Relaxed surfaces of CdS (Fm-3m)

Miller indices refer to the conventional cell with roughly a = 5.4 Å. A slab's termination, or an adsorbate's site, needn't be the most stable one. Unless it was free, the lattice is the bulk crystal's, which may come from another functional.

A (511) slab (30 Cd and 30 S atoms), relaxed in r2SCAN+rVV10 with the first 26 atoms held:
60
Lattice="7.6773 0 0 -1.9193 9.9731 0 0 0 30.0511" pbc="T T F"
Cd 0 7.387 11.891
Cd 3.839 7.387 11.891
S 1.919 9.234 12.414
S 5.758 9.234 12.414
Cd 1.919 1.108 12.936
Cd 5.758 1.108 12.936
S 0 2.955 13.458
S 3.839 2.955 13.458
Cd 1.919 4.802 13.981
Cd 5.758 4.802 13.981
S 0 6.649 14.503
S 3.839 6.649 14.503
Cd 1.919 8.496 15.026
Cd 5.758 8.496 15.026
S 1.919 0.369 15.548
S 5.758 0.369 15.548
Cd 0 2.216 16.07
Cd 3.839 2.216 16.07
S 1.919 4.063 16.593
S 5.758 4.063 16.593
Cd 0 5.91 17.115
Cd 3.839 5.91 17.115
S 1.919 7.757 17.637
S 5.758 7.757 17.637
Cd 0 9.604 18.16
Cd 3.839 9.604 18.16
S 3.824 1.15 7.084
Cd 2.075 2.748 7.803
Cd 5.586 2.721 7.8
S -0.027 4.114 8.023
S 3.818 4.781 8.235
Cd 1.975 6.38 8.899
Cd 5.747 6.352 8.884
S 0.036 7.944 9.163
S 3.92 8.281 9.3
Cd 3.839 0.043 9.466
Cd 5.722 9.962 9.934
S 1.843 1.697 10.276
S 5.698 1.892 10.367
Cd -0.011 3.673 10.752
Cd 3.86 3.741 10.844
S 1.915 5.453 11.381
S 5.795 5.54 11.399
S -0.037 1.478 18.652
S 3.843 1.565 18.67
Cd 1.898 3.277 19.207
Cd 5.769 3.345 19.299
S 0.06 5.126 19.684
S 3.915 5.321 19.776
Cd 5.794 7.03 20.117
Cd 1.919 6.975 20.585
S -0.082 8.71 20.751
S 3.803 9.047 20.888
Cd 3.783 0.638 21.152
Cd 0.011 0.666 21.167
S 1.94 2.237 21.816
S 5.785 2.904 22.028
Cd 3.683 4.27 22.248
Cd 0.172 4.297 22.251
S 1.934 5.868 22.967

A (221) slab (15 Cd and 15 S atoms), relaxed in r2SCAN+rVV10 with the first 10 atoms held:
30
Lattice="3.8386 0 0 0 11.5159 0 0 0 27.0468" pbc="T T F"
Cd 1.919 4.478 11.714
S 0 10.236 11.714
S 1.919 1.919 12.619
Cd 0 7.677 12.619
S 0 5.118 13.523
Cd 1.919 10.876 13.523
Cd 0 2.559 14.428
S 1.919 8.317 14.428
S 0 0 15.333
Cd 1.919 5.758 15.333
S 1.919 1.471 6.715
S 1.919 5.815 7.181
Cd 0 0.122 7.318
Cd 1.919 3.54 8.069
S 0 9.361 8.224
Cd 0 6.703 8.445
S 0 3.415 9.915
Cd 1.919 9.374 9.872
S 1.919 6.979 10.871
Cd 0 1.185 10.995
Cd 0 9.051 16.052
S 1.919 3.257 16.176
S 0 6.821 17.132
Cd 1.919 0.862 17.175
Cd 0 3.534 18.602
S 0 0.875 18.823
Cd 1.919 6.696 18.978
Cd 0 10.115 19.729
S 1.919 4.422 19.865
S 1.919 8.765 20.332

A (531) slab (30 Cd and 30 S atoms), relaxed in r2SCAN+rVV10 with the first 22 atoms held:
60
Lattice="8.5834 0 0 0 10.1561 0 0 0 28.1441" pbc="T T F"
Cd 0 2.902 11.778
Cd 4.292 7.98 11.778
S 6.008 2.176 12.237
S 1.717 7.254 12.237
Cd 3.433 1.451 12.696
Cd 7.725 6.529 12.696
S 0.858 0.725 13.154
S 5.15 5.803 13.154
Cd 6.867 0 13.613
Cd 2.575 5.078 13.613
S 0 4.353 14.072
S 4.292 9.431 14.072
Cd 6.008 3.627 14.531
Cd 1.717 8.705 14.531
S 3.433 2.902 14.99
S 7.725 7.98 14.99
Cd 0.858 2.176 15.448
Cd 5.15 7.254 15.448
S 6.867 1.451 15.907
S 2.575 6.529 15.907
Cd 4.292 0.725 16.366
Cd 0 5.803 16.366
S 5.934 8.456 7.123
S 1.455 3.975 7.464
Cd 7.931 9.662 7.817
Cd 7.748 3.464 8.234
S 1.204 8.054 8.328
Cd 3.673 8.609 8.261
S 5.338 2.842 8.532
Cd 2.648 2.353 8.963
Cd 6.598 7.046 9.111
Cd 1.671 5.652 9.406
S 0.015 1.249 9.474
S 4.133 6.429 9.673
Cd 5.981 0.831 10.014
S 3.45 0.167 10.212
S 7.784 5.185 10.347
Cd 5.103 4.263 10.78
Cd 0.96 9.268 10.793
S 6.819 8.726 11.205
S 2.499 3.576 11.338
S 6.084 5.129 16.806
S 1.765 10.136 16.939
Cd 3.481 4.442 17.364
Cd 7.624 9.593 17.351
S 0.799 3.521 17.798
S 5.134 8.539 17.932
Cd 2.603 7.874 18.13
S 4.45 2.276 18.471
Cd 6.912 3.053 18.739
S 8.568 7.456 18.67
Cd 1.986 1.659 19.033
Cd 5.935 6.352 19.181
S 3.245 5.863 19.612
S 7.379 0.651 19.817
Cd 4.911 0.096 19.883
Cd 0.836 5.241 19.91
Cd 0.652 9.199 20.327
S 7.129 4.73 20.68
S 2.65 0.249 21.022

A (111) slab (10 Cd and 10 S atoms), relaxed in r2SCAN+rVV10:
20
Lattice="3.8386 0 0 0 6.6487 0 0 0 30.0511" pbc="T T F"
S 0 1.972 7.239
Cd 1.919 3.036 8.527
Cd 0 0.152 8.833
S 0 4.568 9.929
S 1.919 1.135 10.543
Cd 1.919 5.475 11.745
Cd 0 2.177 11.989
S 1.919 3.425 13.328
S 0 6.604 13.566
Cd 1.919 1.108 15.026
Cd 0 4.432 15.026
S 0 2.261 16.485
S 1.919 5.44 16.723
Cd 0 0.039 18.062
Cd 1.919 3.39 18.306
S 1.919 1.081 19.508
S 0 4.297 20.122
Cd 0 2.065 21.218
Cd 1.919 5.829 21.525
S 0 0.244 22.812

A (110) slab (16 Cd and 16 S atoms), relaxed in r2SCAN+rVV10:
32
Lattice="5.4286 0 0 0 7.6773 0 0 0 29.7345" pbc="T T F"
S 2.714 0 7.275
Cd 0 0 7.494
S 0 1.954 9.112
S 0 5.723 9.112
Cd 2.714 1.791 9.16
Cd 2.714 5.886 9.16
S 2.714 3.839 10.82
Cd 0 0 10.974
Cd 0 3.839 11.02
S 2.714 0 11.19
S 0 1.935 12.947
S 0 5.743 12.947
Cd 2.714 1.944 12.956
Cd 2.714 5.733 12.956
S 2.714 3.839 14.777
Cd 0 0 14.856
Cd 0 3.839 14.879
S 2.714 0 14.958
S 0 1.904 16.788
Cd 2.714 1.895 16.778
S 0 5.773 16.788
Cd 2.714 5.783 16.778
S 2.714 3.839 18.545
Cd 0 0 18.715
Cd 0 3.839 18.761
S 2.714 0 18.915
S 0 1.884 20.622
Cd 2.714 2.047 20.575
Cd 2.714 5.63 20.575
S 0 5.793 20.622
Cd 0 3.839 22.241
S 2.714 3.839 22.46
